Relaxed surfaces of Re2CB (P-3m1)

Miller indices refer to the conventional cell with roughly a = 2.9 Å, c = 11.4 Å. A slab's termination, or an adsorbate's site, needn't be the most stable one. Unless it was free, the lattice is the bulk crystal's, which may come from another functional.

A (10-10) slab with B2Re4 beyond the crystal's formula (20 B, 18 C and 40 Re atoms), relaxed in PBEsol:
78
Lattice="5.7197 0 0 0 11.3909 0 0 0 25.2524" pbc="T T F"
B 4.289 6.017 7.296
B 1.43 6.095 7.29
Re 1.431 1 7.416
Re 4.289 1.027 7.394
Re 1.43 3.857 7.393
Re 4.289 3.868 7.405
C 4.29 8.976 7.446
C 2.861 2.429 7.998
C 5.718 2.43 7.995
B 0.015 5.378 7.976
B 2.843 5.377 7.979
Re 2.878 7.566 8.097
Re 5.7 7.567 8.098
Re 2.873 10.336 8.143
Re 5.707 10.335 8.142
Re 2.872 1.069 9.733
Re 5.707 1.068 9.731
Re 0.001 3.842 9.725
Re 2.858 3.842 9.724
B 2.863 6.048 9.705
B 5.716 6.048 9.705
C 0.016 8.943 9.74
C 2.844 8.943 9.74
Re 1.43 7.541 10.54
C 1.429 2.438 10.567
C 4.29 2.453 10.571
B 1.429 5.332 10.551
B 4.29 5.335 10.551
Re 4.29 7.544 10.552
Re 1.429 10.333 10.562
Re 4.291 10.334 10.569
Re 1.429 1.054 12.223
Re 4.29 1.057 12.228
Re 1.428 3.843 12.226
Re 4.29 3.845 12.226
B 1.429 6.057 12.203
B 4.291 6.06 12.208
C 1.429 8.944 12.213
C 4.291 8.942 12.209
C 0.001 2.447 13.04
C 2.858 2.449 13.043
B 0.001 5.333 13.049
B 2.859 5.331 13.044
Re 0.001 7.547 13.026
Re 2.859 7.546 13.026
Re 0.001 10.337 13.03
Re 2.859 10.334 13.025
Re 0.001 1.058 14.691
Re 2.859 1.057 14.683
Re 0 3.85 14.712
Re 2.86 3.846 14.701
B 0 6.059 14.701
B 2.86 6.055 14.701
C 2.86 8.938 14.681
C 0.001 8.953 14.685
C 1.414 2.448 15.512
C 4.305 2.447 15.512
B 1.434 5.343 15.548
B 4.287 5.343 15.548
Re 1.429 7.549 15.527
Re 4.291 7.549 15.528
Re 1.443 10.323 15.521
Re 4.278 10.322 15.52
Re 1.442 1.056 17.11
Re 4.277 1.055 17.11
Re 1.45 3.824 17.155
Re 4.272 3.825 17.156
B 1.414 6.013 17.276
B 4.306 6.014 17.274
C 1.432 8.961 17.257
C 4.288 8.962 17.254
C 2.86 2.415 17.807
Re 2.861 7.523 17.847
Re 5.719 10.391 17.836
Re 0 7.534 17.86
Re 2.861 10.363 17.859
B 0 5.296 17.962
B 2.861 5.374 17.956

A (10-10) slab (10 B, 10 C and 20 Re atoms), relaxed in PBEsol:
40
Lattice="2.8599 0 0 0 11.3909 0 0 0 25.2524" pbc="T T F"
B 1.43 6.008 7.257
Re 1.43 1.036 7.402
Re 1.43 3.867 7.387
C 1.43 8.977 7.46
C 0 2.438 8.001
B 0 5.37 7.996
Re 0 7.572 8.057
Re 0 10.305 8.118
Re 0 1.066 9.728
Re 0 3.845 9.728
B 0 6.052 9.702
C 0 8.948 9.777
Re 1.43 7.542 10.547
C 1.43 2.444 10.567
B 1.43 5.332 10.552
Re 1.43 10.336 10.575
Re 1.43 1.054 12.221
Re 1.43 3.845 12.227
B 1.43 6.059 12.203
C 1.43 8.944 12.218
C 0 2.447 13.034
B 0 5.332 13.049
Re 0 7.546 13.025
Re 0 10.337 13.031
Re 0 1.055 14.678
Re 0 3.849 14.705
B 0 6.059 14.701
C 0 8.947 14.685
C 1.43 2.443 15.475
Re 1.43 7.546 15.525
Re 1.43 10.325 15.524
B 1.43 5.338 15.551
Re 1.43 1.086 17.134
Re 1.43 3.818 17.195
B 1.43 6.021 17.257
C 1.43 8.952 17.252
C 0 2.414 17.793
Re 0 7.524 17.865
Re 0 10.355 17.851
B 0 5.383 17.996

A (10-10) slab with B4Re4 beyond the crystal's formula (22 B, 18 C and 40 Re atoms), relaxed in PBEsol:
80
Lattice="5.7197 0 0 0 11.3909 0 0 0 28.5547" pbc="T T F"
B 1.436 5.437 8.149
B 0.005 6.064 8.882
B 2.865 6.128 8.863
Re 0.046 3.872 9.003
Re 2.819 3.872 8.988
Re 0.01 1.041 9.073
Re 2.859 0.999 9.087
C 5.716 8.961 9.074
C 4.293 2.449 9.603
B 4.281 5.376 9.607
C 1.437 2.426 9.676
Re 1.42 7.537 9.722
Re 4.31 7.582 9.731
Re 1.419 10.327 9.774
Re 4.31 10.324 9.782
B 1.459 5.338 9.887
Re 4.291 3.849 11.347
B 4.292 6.059 11.337
Re 1.42 1.071 11.388
Re 4.302 1.07 11.376
Re 1.43 3.834 11.399
B 1.428 6.075 11.426
C 1.444 8.944 11.383
C 4.274 8.951 11.391
C 2.87 2.437 12.217
C 5.709 2.451 12.222
B 2.877 5.328 12.214
B 5.703 5.331 12.211
Re 2.865 7.546 12.198
Re 5.711 7.549 12.203
Re 2.862 10.332 12.204
Re 5.718 10.334 12.214
Re 2.861 1.052 13.876
Re 5.718 1.054 13.882
Re 2.862 3.842 13.876
Re 5.718 3.843 13.872
B 2.863 6.06 13.862
B 5.717 6.063 13.86
C 0 8.947 13.859
C 2.858 8.949 13.864
C 1.431 2.442 14.691
C 4.289 2.444 14.695
B 1.427 5.331 14.692
B 4.293 5.328 14.695
Re 1.428 7.549 14.679
Re 4.292 7.548 14.682
Re 1.429 10.339 14.679
Re 4.291 10.337 14.673
Re 4.292 1.057 16.34
B 1.413 6.063 16.34
B 4.307 6.06 16.344
C 4.3 8.94 16.333
C 1.42 8.954 16.338
Re 1.428 1.059 16.351
Re 1.425 3.845 16.357
Re 4.299 3.842 16.352
B 2.861 5.316 17.128
C 0.016 2.44 17.163
C 2.846 2.447 17.172
B 5.718 5.332 17.217
Re 5.718 7.542 17.208
Re 2.86 7.557 17.156
Re 2.87 10.32 17.167
Re 5.707 10.32 17.179
B 2.83 6.053 18.668
Re 2.871 1.064 18.781
Re 5.699 1.067 18.773
Re 5.7 3.809 18.824
Re 2.869 3.853 18.833
B 0.009 6.015 18.948
C 2.852 8.965 18.879
C 5.716 8.942 18.952
C 4.293 2.43 19.481
Re 4.28 10.35 19.481
Re 1.431 10.392 19.468
Re 1.47 7.519 19.567
Re 4.244 7.519 19.552
B 1.425 5.263 19.692
B 4.285 5.327 19.672
B 2.854 5.954 20.406

A (10-10) slab with B4Re8 beyond the crystal's formula (20 B, 16 C and 40 Re atoms), relaxed in PBEsol:
76
Lattice="5.7197 0 0 0 11.3909 0 0 0 25.2524" pbc="T T F"
B 4.267 5.999 7.316
B 1.432 6.075 7.321
Re 4.266 0.996 7.448
Re 1.423 3.845 7.414
Re 4.284 3.863 7.422
Re 1.434 0.986 7.454
C 4.248 8.963 7.572
C 2.856 2.425 8.022
C 5.712 2.411 8.01
B 0.007 5.37 7.975
B 2.832 5.355 8.032
Re 2.894 7.545 8.082
Re 5.692 7.556 8.143
Re 2.89 10.296 8.234
Re 5.718 10.334 8.18
Re 2.858 3.827 9.741
Re 5.716 3.833 9.748
B 5.715 6.043 9.731
B 2.862 6.058 9.72
Re 5.712 1.05 9.76
Re 2.861 1.083 9.764
C 0.023 8.94 9.779
Re 1.431 7.525 10.536
Re 4.288 7.529 10.546
C 1.424 2.447 10.594
C 4.292 2.452 10.594
B 1.438 5.329 10.552
B 4.277 5.33 10.555
Re 1.447 10.341 10.559
Re 4.274 10.351 10.566
Re 1.423 1.063 12.232
Re 4.292 1.063 12.242
Re 1.427 3.843 12.235
Re 4.29 3.848 12.246
B 1.427 6.049 12.199
B 4.293 6.058 12.203
C 1.446 8.94 12.164
C 4.28 8.95 12.165
B 2.856 5.333 13.049
Re 0.003 7.547 13.017
Re 2.86 7.543 13.007
Re 0.006 10.328 13.02
Re 2.858 10.328 13.01
C 2.87 2.441 13.087
C 5.704 2.451 13.088
B 0.003 5.342 13.054
Re 2.876 1.039 14.686
Re 5.702 1.05 14.694
Re 2.861 3.862 14.706
Re 5.719 3.865 14.717
B 2.873 6.061 14.697
B 5.711 6.062 14.701
C 0.006 8.944 14.658
C 2.858 8.938 14.658
C 1.407 2.451 15.474
B 1.434 5.348 15.521
B 4.288 5.333 15.533
Re 1.434 7.558 15.505
Re 4.292 7.564 15.512
Re 1.437 10.341 15.493
Re 4.289 10.308 15.489
Re 4.26 1.095 17.018
Re 1.431 1.057 17.072
Re 1.458 3.835 17.109
Re 4.256 3.846 17.17
B 4.317 6.036 17.221
C 1.438 8.98 17.242
C 4.294 8.966 17.23
B 1.423 6.021 17.277
C 2.902 2.428 17.681
Re 0.007 7.546 17.839
Re 2.866 7.528 17.83
Re 2.883 10.395 17.804
Re 5.716 10.405 17.798
B 5.717 5.316 17.932
B 2.883 5.392 17.937

A (10-10) slab with Re2 beyond the crystal's formula (16 B, 16 C and 34 Re atoms), relaxed in PBEsol:
66
Lattice="2.8599 0 0 0 22.7818 0 0 0 26.078" pbc="T T F"
Re 0 10.372 7.519
B 0 6.018 8.9
C 0 9.005 8.915
B 0 17.385 8.924
Re 0 1.035 9.044
Re 0 3.855 9.043
Re 0 12.4 8.969
Re 0 15.224 9.036
C 0 20.363 9.122
B 1.43 5.36 9.626
C 1.43 13.816 9.647
B 1.43 16.745 9.65
C 1.43 2.426 9.66
Re 1.43 7.558 9.671
Re 1.43 18.958 9.71
Re 1.43 10.322 9.833
Re 1.43 21.694 9.777
B 1.43 6.062 11.334
Re 1.43 1.065 11.378
Re 1.43 3.851 11.377
C 1.43 8.947 11.41
Re 1.43 12.452 11.385
Re 1.43 15.238 11.386
B 1.43 17.435 11.358
C 1.43 20.326 11.429
C 0 2.448 12.211
B 0 5.342 12.202
Re 0 7.546 12.174
Re 0 10.335 12.241
C 0 13.843 12.209
B 0 16.718 12.22
Re 0 18.924 12.194
Re 0 21.724 12.218
Re 0 12.447 13.837
Re 0 1.058 13.86
Re 0 3.857 13.884
B 0 6.064 13.858
C 0 8.938 13.869
Re 0 15.235 13.904
B 0 17.44 13.876
C 0 20.333 13.867
C 1.43 2.455 14.649
B 1.43 5.347 14.72
Re 1.43 7.544 14.692
Re 1.43 10.33 14.693
C 1.43 13.835 14.668
B 1.43 16.72 14.744
Re 1.43 18.931 14.701
Re 1.43 21.717 14.7
Re 1.43 12.46 16.245
Re 1.43 1.088 16.301
Re 1.43 3.824 16.368
B 1.43 6.037 16.428
C 1.43 8.966 16.431
Re 1.43 15.224 16.407
C 1.43 20.356 16.418
B 1.43 17.422 16.452
C 0 2.419 16.956
Re 0 7.558 17.042
Re 0 18.927 17.035
Re 0 21.747 17.034
Re 0 10.382 17.109
B 0 5.397 17.154
C 0 13.776 17.163
B 0 16.764 17.178
Re 0 12.41 18.559

A (10-10) slab with C2Re4 beyond the crystal's formula (18 B, 20 C and 40 Re atoms), relaxed in PBEsol:
78
Lattice="5.7197 0 0 0 11.3909 0 0 0 25.2524" pbc="T T F"
Re 1.43 3.796 7.32
B 4.29 5.992 7.294
Re 1.43 1.046 7.434
Re 4.289 1.04 7.418
Re 4.29 3.884 7.377
C 1.429 8.882 7.456
C 4.289 8.968 7.506
C 2.873 2.467 8.02
C 5.706 2.467 8.02
B 0.046 5.358 8.012
B 2.814 5.358 8.011
Re 2.87 7.601 8.084
Re 5.709 7.601 8.085
Re 0.016 10.331 8.106
Re 2.843 10.331 8.107
Re 2.866 1.066 9.736
Re 5.713 1.066 9.735
Re 0.003 3.844 9.723
Re 2.857 3.844 9.724
B 0.014 6.05 9.683
B 2.846 6.051 9.682
C 2.865 8.941 9.769
C 5.715 8.942 9.769
B 4.29 5.334 10.538
Re 1.429 7.542 10.545
C 1.43 2.436 10.567
C 4.29 2.456 10.571
B 1.43 5.331 10.555
Re 4.29 7.537 10.554
Re 1.43 10.336 10.572
Re 4.29 10.332 10.571
Re 1.43 1.055 12.225
Re 4.289 1.056 12.226
Re 1.429 3.845 12.223
Re 4.291 3.846 12.216
B 1.431 6.058 12.205
B 4.289 6.057 12.202
C 1.43 8.944 12.218
C 4.29 8.944 12.219
C 0 2.447 13.034
C 2.86 2.447 13.034
B 5.719 5.333 13.047
Re 0.001 7.545 13.03
Re 2.859 7.545 13.036
Re 0 10.336 13.028
Re 2.86 10.335 13.026
B 2.86 5.334 13.051
Re 0 1.055 14.68
Re 2.86 1.059 14.681
Re 0.001 3.849 14.708
Re 2.86 3.854 14.698
B 0 6.06 14.697
B 2.86 6.056 14.715
C 2.86 8.935 14.681
C 0 8.954 14.685
C 1.435 2.448 15.483
C 4.285 2.45 15.484
Re 1.427 7.547 15.53
Re 4.293 7.547 15.529
Re 1.436 10.325 15.517
Re 4.283 10.325 15.517
B 1.416 5.341 15.57
B 4.304 5.34 15.57
Re 1.414 1.06 17.146
Re 4.306 1.06 17.146
Re 1.441 3.79 17.167
Re 4.279 3.79 17.169
B 1.384 6.033 17.241
B 4.336 6.033 17.241
C 1.444 8.924 17.232
C 4.276 8.924 17.232
C 2.86 2.423 17.747
C 0.001 2.509 17.797
Re 0 10.345 17.818
Re 2.86 10.351 17.834
Re 2.859 7.507 17.876
Re 0 7.594 17.932
B 2.86 5.399 17.959

A (10-10) slab with C2Re4 beyond the crystal's formula (18 B, 20 C and 40 Re atoms), relaxed in PBEsol:
78
Lattice="2.8599 0 0 0 22.7818 0 0 0 25.2524" pbc="T T F"
B 1.43 6.013 7.241
Re 1.43 15.246 7.348
Re 1.43 1.026 7.401
Re 1.43 3.875 7.371
C 1.43 8.986 7.444
Re 1.43 12.475 7.45
C 1.43 20.262 7.51
C 0 2.442 7.979
B 0 5.376 7.976
Re 0 7.583 8.04
C 0 13.889 8.049
Re 0 10.324 8.096
B 0 16.719 8.099
Re 0 18.993 8.108
Re 0 21.726 8.106
Re 0 1.054 9.724
Re 0 3.839 9.71
B 0 6.056 9.683
Re 0 12.482 9.745
Re 0 15.248 9.75
B 0 17.442 9.705
C 0 8.965 9.758
C 0 20.306 9.771
B 1.43 5.332 10.531
Re 1.43 7.547 10.525
C 1.43 2.441 10.555
Re 1.43 10.343 10.563
C 1.43 13.838 10.591
B 1.43 16.723 10.576
Re 1.43 18.925 10.573
Re 1.43 21.719 10.567
Re 1.43 1.054 12.22
Re 1.43 3.846 12.207
B 1.43 6.06 12.181
C 1.43 8.947 12.199
Re 1.43 12.445 12.233
Re 1.43 15.234 12.244
B 1.43 17.448 12.227
C 1.43 20.337 12.229
C 0 2.445 13.024
B 0 5.334 13.025
Re 0 7.547 13.009
Re 0 10.337 13.02
Re 0 18.936 13.046
Re 0 21.728 13.033
C 0 13.834 13.053
B 0 16.722 13.071
Re 0 1.063 14.685
Re 0 3.857 14.679
B 0 6.059 14.676
C 0 8.944 14.662
Re 0 12.439 14.689
Re 0 15.235 14.727
B 0 17.45 14.722
C 0 20.341 14.697
C 1.43 2.476 15.481
B 1.43 5.34 15.548
Re 1.43 7.534 15.503
Re 1.43 10.299 15.507
C 1.43 13.817 15.494
Re 1.43 18.943 15.542
Re 1.43 21.728 15.529
B 1.43 16.726 15.569
Re 1.43 1.055 17.147
Re 1.43 3.789 17.145
B 1.43 6.063 17.153
C 1.43 8.893 17.204
Re 1.43 12.457 17.156
Re 1.43 15.199 17.212
B 1.43 17.406 17.276
C 1.43 20.339 17.274
C 0 2.52 17.743
Re 0 10.307 17.803
C 0 13.796 17.808
Re 0 7.536 17.904
Re 0 18.907 17.881
Re 0 21.755 17.851
B 0 16.769 18.011

A (10-10) slab with Re4 beyond the crystal's formula (18 B, 18 C and 40 Re atoms), relaxed in PBEsol:
76
Lattice="5.7197 0 0 0 11.3909 0 0 0 25.2524" pbc="T T F"
Re 4.289 3.793 7.321
B 1.429 6.071 7.338
Re 1.43 0.991 7.436
Re 4.289 1.058 7.441
Re 1.43 3.887 7.377
C 4.289 8.89 7.423
C 0.02 2.466 8.023
C 2.839 2.465 8.025
B 2.892 5.358 8.024
B 5.686 5.358 8.024
Re 2.889 7.586 8.126
Re 5.688 7.587 8.126
Re 2.9 10.343 8.123
Re 5.678 10.343 8.123
Re 2.863 1.071 9.741
Re 5.715 1.071 9.74
Re 2.864 3.844 9.722
Re 5.715 3.844 9.722
B 2.881 6.043 9.691
B 5.698 6.043 9.69
C 0.027 8.935 9.731
C 2.833 8.937 9.731
B 1.429 5.331 10.541
Re 1.43 7.537 10.55
Re 4.29 7.544 10.548
C 1.429 2.445 10.573
C 4.29 2.445 10.573
B 4.29 5.333 10.56
Re 1.429 10.327 10.553
Re 4.29 10.334 10.564
Re 1.429 1.054 12.23
Re 4.29 1.056 12.233
Re 1.429 3.844 12.217
Re 4.29 3.845 12.224
B 1.428 6.055 12.202
B 4.291 6.059 12.211
C 1.429 8.945 12.213
C 4.291 8.943 12.205
C 0.001 2.446 13.04
C 2.859 2.448 13.047
B 2.858 5.332 13.042
Re 0.001 7.547 13.035
Re 2.859 7.546 13.028
Re 0.001 10.337 13.023
Re 2.859 10.335 13.02
B 0.001 5.336 13.05
Re 0.001 1.063 14.699
Re 2.859 1.057 14.689
Re 2.86 3.847 14.704
Re 0 3.854 14.703
B 0 6.06 14.711
B 2.86 6.058 14.692
C 0.001 8.946 14.68
C 2.86 8.945 14.68
C 1.403 2.455 15.522
C 4.317 2.454 15.522
Re 1.434 7.547 15.53
Re 4.286 7.547 15.53
Re 1.434 10.319 15.512
Re 4.286 10.32 15.512
B 1.451 5.348 15.562
B 4.269 5.348 15.561
Re 1.471 1.048 17.13
Re 4.249 1.048 17.129
Re 1.462 3.804 17.127
Re 4.26 3.805 17.127
B 1.464 6.033 17.229
B 4.257 6.033 17.228
C 1.41 8.925 17.229
C 4.311 8.926 17.227
C 2.861 2.501 17.829
Re 2.86 10.333 17.811
Re 0 10.399 17.816
B 0.001 5.32 17.914
Re 0 7.504 17.875
Re 2.861 7.598 17.931

A (10-10) slab with B2Re4 beyond the crystal's formula (10 B, 8 C and 20 Re atoms), relaxed in PBEsol:
38
Lattice="2.8599 0 0 0 11.3909 0 0 0 25.2524" pbc="T T F"
B 1.43 6.111 7.311
Re 1.43 0.993 7.402
Re 1.43 3.852 7.391
B 0 5.385 7.929
C 0 2.424 7.968
Re 0 7.561 8.129
Re 0 10.348 8.168
Re 0 1.056 9.719
Re 0 3.84 9.711
B 0 6.055 9.699
C 0 8.946 9.722
B 1.43 5.337 10.543
C 1.43 2.443 10.557
Re 1.43 7.548 10.563
Re 1.43 10.328 10.578
Re 1.43 1.059 12.22
Re 1.43 3.846 12.215
B 1.43 6.057 12.206
C 1.43 8.944 12.218
C 0 2.447 13.034
B 0 5.334 13.046
Re 0 7.545 13.037
Re 0 10.332 13.033
Re 0 1.063 14.674
Re 0 3.843 14.69
B 0 6.054 14.709
C 0 8.948 14.695
C 1.43 2.445 15.531
Re 1.43 7.551 15.541
Re 1.43 10.335 15.534
B 1.43 5.336 15.553
Re 1.43 1.043 17.084
Re 1.43 3.83 17.123
B 1.43 6.006 17.323
C 1.43 8.967 17.284
B 0 5.28 17.942
Re 0 7.539 17.861
Re 0 10.397 17.85
